Relaxed surfaces of BiPbHf (Fddd)

Miller indices refer to the conventional cell with roughly a = 6.0 Å, b = 10.5 Å, c = 20.6 Å. A slab's termination, or an adsorbate's site, needn't be the most stable one. Unless it was free, the lattice is the bulk crystal's, which may come from another functional.

A (001) slab (4 Bi, 4 Hf and 4 Pb atoms), relaxed in r2SCAN with the first 6 atoms held:
12
Lattice="6.1395 0 0 3.1538 5.2676 0 0 0 23.1381" pbc="T T F"
Bi 6.888 3.106 6.216
Bi 3.982 4.795 6.216
Pb 3.858 1.317 7.987
Hf 0.788 1.317 8.716
Hf 2.365 3.951 8.714
Pb 5.435 3.951 9.458
Bi 5.277 0.408 11.155
Bi 2.439 2.226 11.155
Hf 0.788 1.317 13.545
Hf 3.858 1.317 13.563
Pb 5.435 3.951 13.735
Pb 2.365 3.951 14.432

A (001) slab (4 Bi, 4 Hf and 4 Pb atoms), relaxed in r2SCAN with the first 6 atoms held:
12
Lattice="6.1395 0 0 3.1538 5.2676 0 0 0 23.1381" pbc="T T F"
Pb 2.365 3.951 6.188
Pb 5.435 3.951 6.891
Hf 0.788 1.317 7.064
Hf 3.858 1.317 7.063
Bi 5.301 0.395 9.458
Bi 2.416 2.239 9.458
Pb 5.435 3.951 11.417
Hf 0.788 1.317 11.867
Hf 2.365 3.951 11.898
Pb 3.858 1.317 12.652
Bi 6.938 3.053 14.448
Bi 3.932 4.848 14.448

A (001) slab with N added as an adsorbate (4 Bi, 4 Hf, 1 N and 4 Pb atoms), relaxed in r2SCAN with the first 6 atoms held:
13
Lattice="-2.9857 5.2676 0 -6.1395 0 0 0 0 23.1381" pbc="T T F"
Bi -5.391 3.106 6.216
Bi -8.297 4.795 6.216
Pb -2.281 1.317 7.987
Hf -5.351 1.317 8.716
Hf -3.774 3.951 8.714
Pb -6.844 3.951 9.458
Bi -0.863 0.386 11.175
Bi -3.754 2.239 11.205
Hf -2.27 1.443 13.704
Hf -5.304 1.489 13.715
Pb -6.842 4.086 13.664
N -3.781 2.069 14.778
Pb -3.693 4.339 15.479

A (001) slab with N added as an adsorbate (4 Bi, 4 Hf, 1 N and 4 Pb atoms), relaxed in r2SCAN with the first 6 atoms held:
13
Lattice="-2.9857 5.2676 0 -6.1395 0 0 0 0 23.1381" pbc="T T F"
Bi -5.391 3.106 6.216
Bi -8.297 4.795 6.216
Pb -2.281 1.317 7.987
Hf -5.351 1.317 8.716
Hf -3.774 3.951 8.714
Pb -6.844 3.951 9.458
Bi -3.683 2.183 11.144
Bi -0.886 0.337 11.209
Pb -6.87 3.947 13.098
Hf -2.27 1.236 13.71
Hf -5.432 1.254 13.669
Pb -3.808 3.776 14.295
N -6.895 1.479 14.899

A (001) slab (4 Bi, 4 Hf and 4 Pb atoms), relaxed in r2SCAN with the first 6 atoms held:
12
Lattice="-2.9857 5.2676 0 -6.1395 0 0 0 0 23.1381" pbc="T T F"
Bi -5.391 3.106 6.216
Bi -8.297 4.795 6.216
Pb -2.281 1.317 7.987
Hf -5.351 1.317 8.716
Hf -3.774 3.951 8.714
Pb -6.844 3.951 9.458
Bi -0.874 0.395 11.155
Bi -3.694 2.239 11.156
Hf -5.353 1.314 13.547
Hf -2.284 1.317 13.563
Pb -6.845 3.951 13.746
Pb -3.769 3.95 14.405
